Relaxed structures: Fm-3m TbAs(100) on P63/mmc Tb(10-10)

6 cells of TbAs(100) on 5 of Tb(10-10), with [01-3] along [2-423]; the film is strained by +1.9% and −1.3% in the plane and +0.2% along its normal. The learned potential PET-MAD placed the film on the substrate, for up to three pairs of terminations. DFT then relaxed up to 6 Å on each side of the interface, with the rest of the substrate held and the rest of the film rigid, and the same atoms of each slab alone.

The interface (24 As and 64 Tb atoms), relaxed in r2SCAN+rVV10:
88
Lattice="-7.2722 5.6322 0 -3.6361 -11.2644 0 0 0 35.84" pbc="T T F"
Tb -5.469 -7.041 7.136
Tb -9.105 -1.409 7.136
Tb -5.469 -1.409 7.136
Tb -1.833 -1.409 7.136
Tb -5.469 4.223 7.136
Tb -3.651 -9.861 8.223
Tb -7.287 -4.229 8.223
Tb -3.651 -4.229 8.223
Tb -7.287 1.403 8.223
Tb -3.651 1.403 8.223
Tb -7.28 -7.042 10.195
Tb -3.643 -7.042 10.195
Tb -7.28 -1.41 10.195
Tb -3.643 -1.41 10.195
Tb -7.28 4.223 10.195
Tb -9.093 -4.227 11.269
Tb -5.457 -4.227 11.269
Tb -1.821 -4.227 11.269
Tb -5.457 1.405 11.269
Tb -1.821 1.405 11.269
Tb -5.454 -7.042 13.494
Tb -9.057 -1.422 13.496
Tb -5.437 -1.447 13.46
Tb -1.836 -1.368 13.466
Tb -5.489 4.236 13.496
Tb -7.273 1.413 14.322
Tb -3.657 -9.847 14.367
Tb -7.249 -4.237 14.363
Tb -3.574 -4.208 14.421
Tb -3.697 1.391 14.419
Tb -7.104 -1.432 16.449
Tb -7.437 4.255 16.474
Tb -3.603 -7.126 16.684
Tb -7.301 -6.947 16.68
Tb -3.628 -1.407 16.83
Tb -1.717 -4.58 17.273
Tb -9.083 -4.22 17.279
Tb -5.229 -4.213 17.265
Tb -2.044 1.414 17.267
Tb -5.541 1.762 17.268
As -5.439 -2.356 19.544
As -1.791 -0.473 19.52
As -7.255 -8.116 19.566
As -3.615 -5.975 19.571
As -7.253 1.403 19.733
As -9.07 -4.23 20.036
Tb -8.183 -1.43 19.964
Tb -6.319 4.235 19.968
Tb -4.455 -8.828 20.081
Tb -6.41 -5.264 20.083
Tb -2.707 -3.205 20.082
Tb -4.524 0.378 20.08
As -4.525 -8.903 22.828
Tb -7.252 -8.002 22.791
Tb -3.612 -6.088 22.79
As -6.341 -5.188 22.83
As -2.711 -3.27 22.826
Tb -5.451 -2.36 22.804
As -8.164 -1.398 22.784
Tb -1.778 -0.466 22.806
As -4.516 0.445 22.825
Tb -7.251 1.403 22.794
As -6.337 4.205 22.785
Tb -9.068 -4.229 22.856
Tb -4.523 -8.922 25.71
As -7.251 -7.984 25.681
As -3.615 -6.107 25.681
Tb -6.341 -5.167 25.71
As -9.069 -4.23 25.681
Tb -2.705 -3.29 25.71
As -5.433 -2.352 25.681
Tb -8.159 -1.413 25.71
As -1.797 -0.475 25.681
Tb -4.523 0.465 25.71
As -7.251 1.403 25.681
Tb -6.341 4.22 25.71
Tb -7.252 -7.983 28.499
Tb -3.616 -6.105 28.499
Tb -9.07 -4.228 28.499
Tb -5.434 -2.35 28.499
Tb -1.798 -0.473 28.499
Tb -7.252 1.404 28.499
As -4.522 -8.921 28.641
As -6.34 -5.166 28.641
As -2.704 -3.289 28.641
As -8.158 -1.411 28.641
As -4.522 0.466 28.641
As -6.34 4.221 28.641

The strained slab of Fm-3m TbAs(100) alone (24 As and 24 Tb atoms), relaxed in r2SCAN+rVV10:
48
Lattice="-7.2722 5.6322 0 -3.6361 -11.2644 0 0 0 22.4" pbc="T T F"
As -7.241 -7.984 6.806
As -3.605 -6.106 6.806
As -9.059 -4.229 6.808
As -5.423 -2.351 6.808
As -1.786 -0.475 6.806
As -7.241 1.402 6.807
Tb -4.517 -8.922 6.953
Tb -6.335 -5.167 6.954
Tb -2.698 -3.293 6.953
Tb -8.152 -1.413 6.953
Tb -4.516 0.463 6.952
Tb -6.334 4.219 6.953
Tb -7.242 -7.987 9.734
Tb -3.607 -6.109 9.734
Tb -9.059 -4.229 9.735
Tb -5.424 -2.353 9.735
Tb -1.788 -0.478 9.733
Tb -7.241 1.402 9.735
As -4.516 -8.925 9.774
As -6.334 -5.17 9.774
As -2.698 -3.292 9.773
As -8.152 -1.415 9.775
As -4.515 0.462 9.774
As -6.334 4.216 9.774
As -7.243 -7.988 12.634
As -3.607 -6.111 12.634
As -9.061 -4.233 12.634
As -5.425 -2.356 12.634
As -1.788 -0.478 12.634
As -7.243 1.399 12.634
Tb -4.514 -8.926 12.663
Tb -6.332 -5.171 12.663
Tb -2.696 -3.294 12.663
Tb -8.15 -1.416 12.663
Tb -4.514 0.461 12.663
Tb -6.332 4.216 12.663
Tb -7.243 -7.986 15.452
Tb -3.607 -6.109 15.452
Tb -9.061 -4.231 15.452
Tb -5.425 -2.354 15.452
Tb -1.789 -0.477 15.452
Tb -7.243 1.401 15.452
As -4.513 -8.925 15.594
As -6.331 -5.17 15.594
As -2.695 -3.292 15.594
As -8.15 -1.415 15.594
As -4.513 0.462 15.594
As -6.331 4.217 15.594
